Relaxed point defects in MgZn2Se3 (Cc)

Each is one defect in a periodic cell, named by the atoms that it adds and removes. Nearby atoms may have rearranged, and its site needn't be the most stable one. Unless it was free, the lattice is the bulk crystal's, which may come from another functional.

Cu in place of one Zn atom (CuMg8Se24Zn15, atomic moments summing to 0.8 μB), relaxed in HSE06:
48
Lattice="-5.8589 6.1195 6.6437 -5.8589 -6.1195 6.6437 8.2437 6.1195 6.6473" pbc="T T T"
Mg -1.145 -1.075 3.304
Se -2.303 1.063 4.025
Se 1.113 2.986 4.206
Mg -2.313 1.04 6.588
Zn -2.311 5.106 6.604
Zn 4.718 5.096 6.647
Mg -5.878 -5.055 6.68
Zn -5.88 -1.017 6.685
Zn 1.206 3.035 6.661
Se -3.534 -1.063 7.425
Se 0.003 5.047 7.422
Se 7.054 5.038 7.413
Se 0.078 1.011 7.499
Se -3.516 3.126 7.463
Se 3.52 3.125 7.522
Zn -3.485 3.091 9.942
Cu -7.03 -3.035 9.974
Mg -3.522 -1.062 9.976
Zn 0.036 1.004 9.97
Zn -7.009 1.053 9.962
Zn 3.542 3.089 9.994
Mg 0.032 5.086 9.966
Zn 3.588 7.128 9.966
Zn -3.51 7.155 9.984
Se -4.676 1.089 10.729
Se -1.164 7.204 10.741
Se -8.082 -0.999 10.759
Se -1.097 -1.015 10.82
Se 2.363 1.073 10.772
Se -8.235 2.997 10.83
Se -1.171 2.99 10.804
Se -4.603 5.105 10.812
Se 2.369 9.11 10.8
Se 2.435 5.116 10.851
Mg -4.668 1.046 13.271
Zn -8.203 3.039 13.302
Zn -1.183 3.037 13.276
Zn -4.668 5.103 13.284
Mg -1.14 7.169 13.283
Zn 2.401 9.161 13.269
Se -9.308 1.005 14.143
Se -2.263 1.003 14.138
Se -5.875 3.126 14.137
Se -2.342 5.055 14.065
Se 1.272 7.152 14.14
Se 1.103 3.143 14.203
Zn -5.824 3.089 16.613
Mg -2.272 5.083 16.609

Cu in place of one Zn atom (CuMg8Se24Zn15, charge -1), relaxed in HSE06:
48
Lattice="-5.8589 6.1195 6.6437 -5.8589 -6.1195 6.6437 8.2437 6.1195 6.6473" pbc="T T T"
Mg -1.189 -1.004 3.331
Se -2.35 1.097 4.088
Se 1.136 2.986 4.173
Mg -2.338 1.046 6.598
Zn -5.855 3.039 6.642
Zn 1.205 3.03 6.602
Zn -2.334 5.127 6.599
Zn 4.726 5.112 6.655
Se -3.529 -1.066 7.428
Se 0.003 5.037 7.415
Se 7.061 5.052 7.422
Se 0.073 1.016 7.498
Se -3.531 3.137 7.489
Se 3.523 3.127 7.503
Cu -7.032 -3.04 9.962
Mg -3.525 -1.078 9.977
Zn -7.049 0.981 9.99
Zn 0.035 1.016 9.965
Zn -3.511 3.089 9.96
Zn 3.556 3.091 9.981
Mg 0.028 5.07 9.951
Zn 3.599 7.125 9.987
Zn -3.503 7.176 9.997
Se -4.691 1.078 10.738
Se 2.366 1.072 10.74
Se -1.15 7.192 10.747
Se -8.127 -1.031 10.814
Se -1.095 -1.009 10.822
Se -8.222 2.999 10.818
Se -1.185 2.99 10.806
Se -4.618 5.112 10.818
Se 2.428 5.11 10.818
Se 2.353 9.112 10.812
Mg -4.662 1.037 13.28
Mg 2.375 1.086 13.296
Zn -8.21 3.042 13.293
Zn -1.093 3.038 13.29
Zn -4.664 5.109 13.288
Zn 2.366 5.069 13.298
Mg -1.128 7.159 13.293
Se -2.256 1.021 14.141
Se -5.872 3.126 14.138
Se -2.332 5.039 14.064
Se 1.279 7.135 14.15
Se -9.309 1.017 14.156
Se 1.177 3.134 14.158
Zn -5.827 3.09 16.618
Mg -2.26 5.075 16.619

Cu in place of one Zn atom (CuMg8Se24Zn15, charge +1, atomic moments summing to 1.5 μB), loosely relaxed in HSE06:
48
Lattice="-5.8589 6.1195 6.6437 -5.8589 -6.1195 6.6437 8.2437 6.1195 6.6473" pbc="T T T"
Mg -1.149 -1.094 3.303
Se -2.283 1.065 4.032
Se 1.095 2.977 4.193
Mg -2.319 1.05 6.611
Zn -5.851 3.038 6.642
Zn -2.309 5.098 6.631
Zn 4.722 5.101 6.643
Mg -5.873 -5.074 6.668
Zn -5.867 -1.002 6.675
Zn 1.177 3.028 6.681
Se -3.521 -1.069 7.402
Se 7.052 5.033 7.411
Se 0.011 5.05 7.419
Se 0.079 0.999 7.502
Se -3.519 3.133 7.48
Se 3.505 3.136 7.495
Cu -7.048 -3.034 9.985
Mg -3.53 -1.042 9.951
Zn 0.032 1.001 9.978
Zn -7.004 1.065 9.96
Zn -3.485 3.091 9.966
Zn 3.526 3.089 9.977
Mg 0.017 5.096 9.97
Zn -3.52 7.127 9.959
Zn 3.578 7.14 9.972
Se -4.675 1.093 10.738
Se -1.183 7.224 10.737
Se -8.049 -0.999 10.772
Se -1.108 -1.019 10.818
Se 2.368 1.071 10.76
Se -8.253 2.988 10.82
Se -1.155 2.988 10.82
Se -4.604 5.102 10.822
Se 2.439 5.121 10.842
Se 2.366 9.107 10.815
Mg -4.665 1.056 13.284
Zn -8.197 3.036 13.292
Zn -1.181 3.034 13.298
Zn -4.659 5.099 13.294
Mg -1.146 7.172 13.283
Se -9.302 1.003 14.125
Se -2.251 1.001 14.147
Se -5.871 3.135 14.138
Se -2.327 5.052 14.069
Se 1.267 7.148 14.139
Se 1.136 3.147 14.191
Zn -5.832 3.098 16.608
Mg -2.277 5.073 16.613
